Relaxed structures: Ia-3 Dy2O3(110) on R-3m RbErO2(10-14)

2 cells of Dy2O3(110) on 6 of RbErO2(10-14), with [001] along [1-210]; the film is strained by +1.4% and −2.8% in the plane and +0.9% along its normal. The learned potential PET-MAD placed the film on the substrate, for up to three pairs of terminations. DFT then relaxed up to 6 Å on each side of the interface, with the rest of the substrate held and the rest of the film rigid, and the same atoms of each slab alone.

The interface (80 Dy, 48 Er, 216 O and 48 Rb atoms), relaxed in r2SCAN+rVV10:
392
Lattice="10.2743 0 0 0 15.1598 0 0 0 51.2" pbc="T T F"
Rb 1.72 4.24 6.645
Rb 5.145 4.24 6.645
Rb 8.569 4.24 6.645
Rb 1.72 11.82 6.645
Rb 5.145 11.82 6.645
Rb 8.569 11.82 6.645
O 3.421 6.588 6.949
O 6.846 6.588 6.949
O 10.271 6.588 6.949
O 3.421 14.168 6.949
O 6.846 14.168 6.949
O 10.271 14.168 6.949
Er 1.711 0.403 7.22
Er 5.135 0.403 7.22
Er 8.56 0.403 7.22
Er 1.711 7.983 7.22
Er 5.135 7.983 7.22
Er 8.56 7.983 7.22
O 3.422 1.973 7.328
O 6.847 1.973 7.328
O 10.272 1.973 7.328
O 3.422 9.553 7.328
O 6.847 9.553 7.328
O 10.272 9.553 7.328
O 1.711 0.576 9.402
O 5.136 0.576 9.402
O 8.561 0.576 9.402
O 1.711 8.156 9.402
O 5.136 8.156 9.402
O 8.561 8.156 9.402
Er -0.001 2.123 9.61
Er 3.424 2.123 9.61
Er 6.849 2.123 9.61
Rb 0.003 5.798 9.609
Rb 3.427 5.798 9.609
Rb 6.852 5.798 9.609
Er -0.001 9.703 9.61
Er 3.424 9.703 9.61
Er 6.849 9.703 9.61
Rb 0.003 13.377 9.609
Rb 3.427 13.377 9.609
Rb 6.852 13.377 9.609
O 1.711 3.577 9.896
O 5.136 3.577 9.896
O 8.56 3.577 9.896
O 1.711 11.157 9.896
O 5.136 11.157 9.896
O 8.56 11.157 9.896
O 0 2.153 11.957
O 3.425 2.153 11.957
O 6.849 2.153 11.957
O 0 9.733 11.957
O 3.425 9.733 11.957
O 6.849 9.733 11.957
Er 1.712 3.633 12.211
Er 5.137 3.633 12.211
Er 8.562 3.633 12.211
Rb 1.712 7.423 12.211
Rb 5.137 7.423 12.211
Rb 8.562 7.423 12.211
Er 1.712 11.213 12.211
Er 5.137 11.213 12.211
Er 8.562 11.213 12.211
Rb 1.712 15.003 12.211
Rb 5.137 15.003 12.211
Rb 8.562 15.003 12.211
O 0 5.113 12.465
O 3.425 5.113 12.465
O 6.849 5.113 12.465
O 0 12.693 12.465
O 3.425 12.693 12.465
O 6.849 12.693 12.465
O 1.712 3.7 14.488
O 5.137 3.7 14.488
O 8.562 3.7 14.488
O 1.712 11.28 14.488
O 5.137 11.28 14.488
O 8.562 11.28 14.488
Rb 0 1.39 14.741
Rb 3.425 1.39 14.741
Rb 6.849 1.39 14.741
Er 0 5.18 14.741
Er 3.425 5.18 14.741
Er 6.849 5.18 14.741
Rb 0 8.97 14.741
Rb 3.425 8.97 14.741
Rb 6.849 8.97 14.741
Er 0 12.76 14.741
Er 3.425 12.76 14.741
Er 6.849 12.76 14.741
O 1.712 6.66 14.995
O 5.137 6.66 14.995
O 8.562 6.66 14.995
O 1.712 14.24 14.995
O 5.137 14.24 14.995
O 8.562 14.24 14.995
O 0 5.248 17.018
O 3.425 5.248 17.018
O 6.849 5.248 17.018
O 0 12.828 17.018
O 3.425 12.828 17.018
O 6.849 12.828 17.018
Rb 1.712 2.938 17.271
Rb 5.137 2.938 17.271
Rb 8.562 2.938 17.271
Er 1.712 6.728 17.271
Er 5.137 6.728 17.271
Er 8.562 6.728 17.271
Rb 1.712 10.518 17.271
Rb 5.137 10.518 17.271
Rb 8.562 10.518 17.271
Er 1.712 14.308 17.271
Er 5.137 14.308 17.271
Er 8.562 14.308 17.271
O 0 0.628 17.525
O 3.425 0.628 17.525
O 6.849 0.628 17.525
O 0 8.208 17.525
O 3.425 8.208 17.525
O 6.849 8.208 17.525
O 1.712 6.795 19.548
O 5.137 6.795 19.548
O 8.562 6.795 19.548
O 1.712 14.375 19.548
O 5.137 14.375 19.548
O 8.562 14.375 19.548
Er 0 0.695 19.802
Er 3.425 0.695 19.802
Er 6.849 0.695 19.802
Rb 0 4.485 19.802
Rb 3.425 4.485 19.802
Rb 6.849 4.485 19.802
Er 0 8.275 19.802
Er 3.425 8.275 19.802
Er 6.849 8.275 19.802
Rb 0 12.065 19.802
Rb 3.425 12.065 19.802
Rb 6.849 12.065 19.802
O 1.712 2.175 20.056
O 5.137 2.175 20.056
O 8.562 2.175 20.056
O 1.712 9.755 20.056
O 5.137 9.755 20.056
O 8.562 9.755 20.056
O 3.382 8.362 22.024
O 0.052 0.766 22.072
O 3.447 0.759 22.093
O 6.891 0.761 22.061
O 10.224 8.34 22.087
O 6.821 8.355 22.052
Rb 5.163 5.997 22.206
Er 5.187 2.238 22.303
Er 5.071 9.828 22.276
Er 8.518 9.797 22.346
Rb 5.101 13.643 22.276
Er 1.764 2.215 22.358
Er 8.629 2.239 22.354
Rb 1.684 6.02 22.351
Rb 8.563 6.047 22.427
Er 1.645 9.815 22.37
Rb 8.6 13.619 22.366
O 3.434 3.698 22.546
O 6.942 3.695 22.513
Rb 1.737 13.638 22.485
O 3.32 11.271 22.569
O 6.824 11.293 22.551
O 0.098 3.708 22.728
O 10.19 11.259 22.721
O 5.224 2.316 24.519
O 5.062 9.894 24.492
O 8.669 2.33 24.614
Rb 3.465 7.576 24.598
O 1.633 9.843 24.738
Er 6.61 11.447 24.723
Rb 6.937 0.09 24.752
Er 6.901 3.764 24.803
Er 3.646 3.903 24.786
O 5.312 5.242 24.767
Rb 6.595 7.597 24.758
O 8.374 9.835 24.845
O 1.868 2.31 24.916
Er 3.385 11.31 24.852
O 4.979 12.829 24.851
Rb 0.112 0.007 25.008
Er 0.062 3.821 24.991
Rb 10.231 7.607 25.016
Er 10.153 11.378 25.024
O 1.839 5.292 25.12
O 8.338 12.814 25.104
Rb 3.764 0.081 25.173
O 8.625 5.28 25.283
O 1.661 12.748 25.302
O 7.084 3.557 27.017
O 3.593 3.787 27.036
O 3.635 7.384 27.127
Dy 7.905 9.638 27.129
O 3.332 11.114 27.149
O 9.546 11.22 27.144
O 8.958 15.057 27.136
Dy 2.142 2.151 27.191
O 0.611 3.676 27.341
Dy 2.256 5.689 27.307
O 6.523 11.254 27.332
Dy 7.766 13.245 27.267
O 1.607 0.026 27.434
Dy 7.753 5.612 27.373
O 6.888 7.644 27.423
Dy 2.386 13.117 27.412
O 0.89 7.442 27.532
O 6.252 14.928 27.528
Dy 2.434 9.142 27.575
Dy 7.589 1.545 27.651
Dy 5.078 7.25 28.791
Dy 10.223 14.855 28.932
O 3.458 1.739 28.993
Dy 4.781 3.701 28.962
Dy 4.837 11.26 28.962
O 4.006 13.342 28.963
O 6.307 5.353 29.102
O 9.156 5.752 29.051
O 8.701 9.331 29.114
O 3.993 9.202 29.234
O 1.193 12.885 29.172
O 9.097 1.663 29.31
Dy 9.907 3.705 29.333
O 3.468 5.608 29.256
Dy 9.957 11.263 29.283
O 8.68 13.204 29.299
Dy 5.076 0.136 29.368
O 6.265 2.055 29.367
O 1.21 9.673 29.351
Dy 10.235 7.742 29.477
O 1.228 3.615 30.719
O 6.327 11.197 30.668
O 1.073 0.093 30.846
Dy 7.601 5.855 30.833
O 6.132 7.656 30.822
Dy 2.573 13.402 30.85
O 1.572 7.332 30.989
O 6.686 14.907 30.972
Dy 2.605 1.803 31.072
Dy 7.62 1.797 31.099
Dy 2.593 9.379 31.06
Dy 7.628 9.378 31.068
O 3.55 11.415 31.108
O 4.057 3.559 31.231
O 8.63 3.85 31.189
Dy 2.595 5.352 31.277
O 9.091 11.112 31.349
Dy 7.655 12.919 31.29
O 8.961 7.547 31.395
O 3.88 15.135 31.361
Dy 10.244 3.453 32.705
Dy 5.107 11.033 32.705
O 6.193 2.026 32.797
O 6.686 5.511 32.803
O 1.056 9.606 32.797
O 1.548 13.091 32.803
O 9.003 1.487 32.87
Dy 0.306 7.488 32.947
Dy 5.438 7.488 32.946
O 3.866 9.067 32.87
Dy 0.301 15.068 32.946
Dy 5.444 15.068 32.947
O 3.867 5.904 33.023
O 9.004 13.483 33.023
O 1.552 1.877 33.09
O 1.059 5.362 33.095
O 6.689 9.457 33.09
O 6.196 12.942 33.095
Dy 5.107 3.94 33.188
Dy 10.244 11.52 33.188
O 9.006 7.4 34.519
O 3.869 14.98 34.519
Dy 7.673 2.039 34.596
O 9.146 3.846 34.607
Dy 2.536 9.619 34.596
O 4.008 11.426 34.607
O 3.517 3.554 34.75
O 8.654 11.134 34.75
Dy 2.537 5.592 34.832
Dy 7.676 5.591 34.831
Dy 2.538 13.17 34.831
Dy 7.674 13.172 34.832
O 6.694 0.048 34.915
O 1.557 7.628 34.915
Dy 2.54 1.562 35.067
O 6.344 3.781 35.144
O 6.203 7.335 35.055
Dy 7.677 9.141 35.067
O 1.207 11.361 35.144
O 1.066 14.915 35.055
Dy 10.242 7.242 36.475
Dy 5.105 14.822 36.475
O 8.66 1.725 36.574
O 1.209 5.277 36.641
O 4.016 5.819 36.567
O 3.523 9.305 36.574
O 6.346 12.856 36.641
O 9.153 13.399 36.567
Dy 4.77 3.696 36.717
Dy 9.912 3.695 36.717
Dy 4.775 11.275 36.717
Dy 9.907 11.275 36.717
O 1.21 2.113 36.792
O 6.347 9.693 36.792
O 4.019 1.576 36.866
O 8.663 5.669 36.861
O 9.156 9.156 36.866
O 3.526 13.248 36.861
Dy 10.244 0.15 36.957
Dy 5.107 7.73 36.957
O 6.347 3.614 38.289
O 1.21 11.194 38.289
O 6.202 0.054 38.378
Dy 2.541 5.83 38.365
O 1.065 7.634 38.378
Dy 7.678 13.409 38.365
O 6.693 7.345 38.518
O 1.556 14.925 38.518
Dy 2.538 1.802 38.602
Dy 7.676 1.801 38.602
Dy 2.539 9.381 38.602
Dy 7.675 9.382 38.602
O 3.518 3.839 38.687
O 8.655 11.419 38.687
O 9.147 3.548 38.824
Dy 7.672 5.353 38.838
O 4.01 11.128 38.824
Dy 2.534 12.932 38.838
O 3.865 7.569 38.915
O 9.002 15.149 38.915
O 1.039 2.03 40.327
Dy 5.124 3.453 40.255
O 1.541 5.503 40.346
O 6.176 9.609 40.327
Dy 10.261 11.033 40.255
O 6.678 13.083 40.346
O 3.868 1.483 40.41
O 9.005 9.063 40.41
Dy 0.304 7.494 40.472
Dy 5.437 7.467 40.487
Dy 0.3 15.047 40.487
Dy 5.441 15.074 40.472
O 6.207 5.365 40.629
O 9.011 5.905 40.558
O 1.07 12.945 40.629
O 3.874 13.485 40.558
O 6.725 1.883 40.659
Dy 10.235 3.956 40.697
O 1.588 9.463 40.659
Dy 5.098 11.536 40.697
Dy 2.504 2.018 42.14
O 3.97 3.839 42.117
O 3.854 7.351 42.092
Dy 7.641 9.598 42.14
O 9.107 11.419 42.117
O 8.992 14.931 42.092
O 8.665 3.573 42.329
O 3.527 11.153 42.329
O 1.536 0.047 42.435
Dy 2.499 5.586 42.427
O 6.673 7.627 42.435
Dy 7.636 13.166 42.427
Dy 7.678 5.634 42.459
Dy 2.541 13.214 42.459
O 1.019 7.362 42.596
O 6.156 14.941 42.596
Dy 7.681 1.573 42.714
O 1.182 3.761 42.713
Dy 2.544 9.153 42.714
O 6.319 11.341 42.713
O 6.225 5.261 43.993
Dy 5.026 7.148 43.957
O 1.088 12.841 43.993
Dy 10.163 14.728 43.957
O 3.501 1.724 44.082
Dy 9.877 3.69 44.114
O 8.638 9.304 44.082
Dy 4.74 11.27 44.114
Dy 4.744 3.718 44.153
O 9.277 5.798 44.15
Dy 9.881 11.298 44.153
O 4.14 13.378 44.15
Dy 4.984 0.261 44.34
O 9.403 1.604 44.32
O 6.259 2.047 44.294
Dy 10.122 7.841 44.34
O 4.266 9.184 44.32
O 1.121 9.627 44.294
O 3.478 5.591 44.387
O 8.616 13.171 44.387

The strained slab of Ia-3 Dy2O3(110) alone (80 Dy and 120 O atoms), relaxed in r2SCAN+rVV10:
200
Lattice="10.2743 0 0 0 15.1598 0 0 0 30.72" pbc="T T F"
O 3.831 7.401 6.694
O 8.968 14.981 6.694
O 3.993 3.841 6.755
O 9.13 11.421 6.755
Dy 2.563 2.192 6.876
Dy 7.7 9.772 6.876
O 1.776 0.106 7.012
O 8.357 3.584 6.954
O 6.913 7.686 7.013
O 3.219 11.164 6.954
Dy 7.765 5.64 7.115
Dy 2.573 5.659 7.055
Dy 2.628 13.22 7.115
Dy 7.71 13.238 7.055
Dy 7.707 1.509 7.244
O 1.099 7.33 7.246
Dy 2.57 9.088 7.244
O 6.236 14.91 7.246
O 1.249 3.757 7.324
O 6.386 11.337 7.324
Dy 5.176 7.317 8.434
Dy 0.038 14.897 8.434
O 3.531 1.802 8.716
O 6.389 5.357 8.708
O 9.157 5.835 8.694
O 8.668 9.382 8.716
O 1.252 12.938 8.708
O 4.02 13.415 8.694
Dy 4.82 3.74 8.802
Dy 9.882 3.694 8.763
Dy 4.745 11.274 8.763
Dy 9.957 11.32 8.802
O 9.133 1.583 8.945
O 6.341 2.123 8.949
O 3.996 9.162 8.945
O 1.204 9.703 8.949
O 3.565 5.71 8.969
O 8.702 13.29 8.969
Dy 5.135 0.196 9.065
Dy 10.272 7.776 9.065
O 1.188 3.643 10.398
O 6.325 11.224 10.398
O 1.061 0.097 10.475
Dy 7.674 5.884 10.511
O 6.198 7.677 10.475
Dy 2.537 13.464 10.511
O 1.553 7.366 10.638
O 6.691 14.946 10.638
Dy 2.53 1.845 10.732
Dy 7.677 1.826 10.725
Dy 2.54 9.406 10.725
Dy 7.668 9.425 10.732
O 8.645 3.868 10.79
O 3.508 11.448 10.79
O 4.016 3.59 10.928
Dy 2.535 5.375 10.944
O 9.153 11.17 10.928
Dy 7.672 12.955 10.944
O 3.857 0.015 11.03
O 8.995 7.595 11.03
O 6.186 2.058 12.448
Dy 10.237 3.486 12.355
O 1.049 9.638 12.448
Dy 5.1 11.065 12.355
O 8.996 1.52 12.521
O 6.679 5.543 12.453
O 3.859 9.1 12.521
O 1.542 13.123 12.453
Dy 0.3 7.52 12.597
Dy 5.432 7.52 12.597
Dy 0.295 15.1 12.597
Dy 5.437 15.1 12.597
O 1.546 1.91 12.74
O 1.053 5.395 12.745
O 3.86 5.936 12.674
O 6.683 9.489 12.74
O 6.19 12.975 12.745
O 8.998 13.516 12.674
Dy 5.101 3.973 12.839
Dy 10.238 11.552 12.839
Dy 7.667 2.071 14.246
O 8.999 7.432 14.169
Dy 2.53 9.651 14.246
O 3.862 15.012 14.169
O 9.139 3.878 14.258
O 4.002 11.458 14.258
O 3.511 3.586 14.4
O 8.648 11.166 14.4
Dy 2.53 5.624 14.482
Dy 7.669 5.623 14.482
Dy 2.532 13.203 14.482
Dy 7.668 13.204 14.482
O 6.688 0.08 14.566
O 1.551 7.66 14.566
Dy 2.534 1.594 14.718
O 6.197 7.367 14.705
Dy 7.671 9.174 14.718
O 1.06 14.947 14.705
O 6.338 3.813 14.795
O 1.201 11.393 14.795
Dy 10.236 7.274 16.126
Dy 5.098 14.854 16.126
O 8.654 1.757 16.224
O 4.009 5.851 16.218
O 3.517 9.337 16.224
O 9.146 13.431 16.218
O 1.203 5.309 16.292
O 6.34 12.889 16.292
O 1.204 2.146 16.443
Dy 4.764 3.728 16.368
Dy 9.906 3.727 16.367
O 6.341 9.726 16.443
Dy 4.769 11.307 16.367
Dy 9.901 11.308 16.368
O 4.013 1.608 16.516
O 8.657 5.701 16.512
O 9.15 9.188 16.516
O 3.52 13.281 16.512
Dy 10.238 0.182 16.608
Dy 5.101 7.762 16.608
O 6.34 3.646 17.939
O 1.203 11.226 17.939
O 6.196 0.087 18.029
Dy 2.535 5.862 18.016
O 1.059 7.667 18.029
Dy 7.672 13.442 18.016
O 6.687 7.377 18.169
O 1.55 14.957 18.169
Dy 2.532 1.834 18.253
Dy 7.67 1.833 18.253
O 3.512 3.871 18.337
Dy 2.533 9.413 18.253
Dy 7.669 9.414 18.253
O 8.649 11.451 18.337
O 9.14 3.581 18.475
Dy 7.665 5.385 18.489
O 4.003 11.161 18.475
Dy 2.528 12.965 18.489
O 8.996 0.021 18.566
O 3.859 7.601 18.566
Dy 5.117 3.485 19.906
Dy 10.255 11.065 19.906
O 1.033 2.062 19.978
O 1.535 5.535 19.997
O 6.17 9.642 19.978
O 6.672 13.115 19.997
O 3.861 1.515 20.06
Dy 0.298 7.526 20.123
Dy 5.431 7.499 20.138
O 8.998 9.095 20.06
Dy 0.294 15.079 20.138
Dy 5.435 15.106 20.123
O 9.005 5.937 20.209
O 3.867 13.517 20.209
O 6.719 1.915 20.31
Dy 10.229 3.988 20.348
O 6.2 5.397 20.28
O 1.582 9.495 20.31
Dy 5.092 11.568 20.348
O 1.063 12.977 20.28
O 3.848 7.384 21.743
O 8.985 14.963 21.743
Dy 2.498 2.05 21.791
O 3.963 3.871 21.768
Dy 7.635 9.63 21.791
O 9.101 11.451 21.768
O 8.658 3.605 21.98
O 3.521 11.185 21.98
O 1.529 0.079 22.086
Dy 2.492 5.618 22.078
Dy 7.671 5.667 22.11
O 6.667 7.659 22.086
Dy 2.534 13.246 22.11
Dy 7.629 13.198 22.078
O 1.013 7.394 22.247
O 6.15 14.974 22.247
Dy 7.675 1.605 22.365
O 1.175 3.793 22.364
Dy 2.538 9.185 22.365
O 6.312 11.373 22.364
O 6.219 5.293 23.644
Dy 5.02 7.18 23.608
O 1.082 12.873 23.644
Dy 10.157 14.76 23.608
O 3.494 1.757 23.733
O 8.631 9.337 23.733
Dy 9.871 3.722 23.765
Dy 4.737 3.75 23.803
O 9.271 5.83 23.801
Dy 4.734 11.302 23.765
Dy 9.874 11.33 23.803
O 4.133 13.41 23.801
O 6.252 2.079 23.945
O 1.115 9.659 23.945
Dy 4.978 0.293 23.991
O 9.397 1.637 23.971
O 3.472 5.623 24.038
Dy 10.115 7.873 23.991
O 4.259 9.216 23.971
O 8.609 13.203 24.038
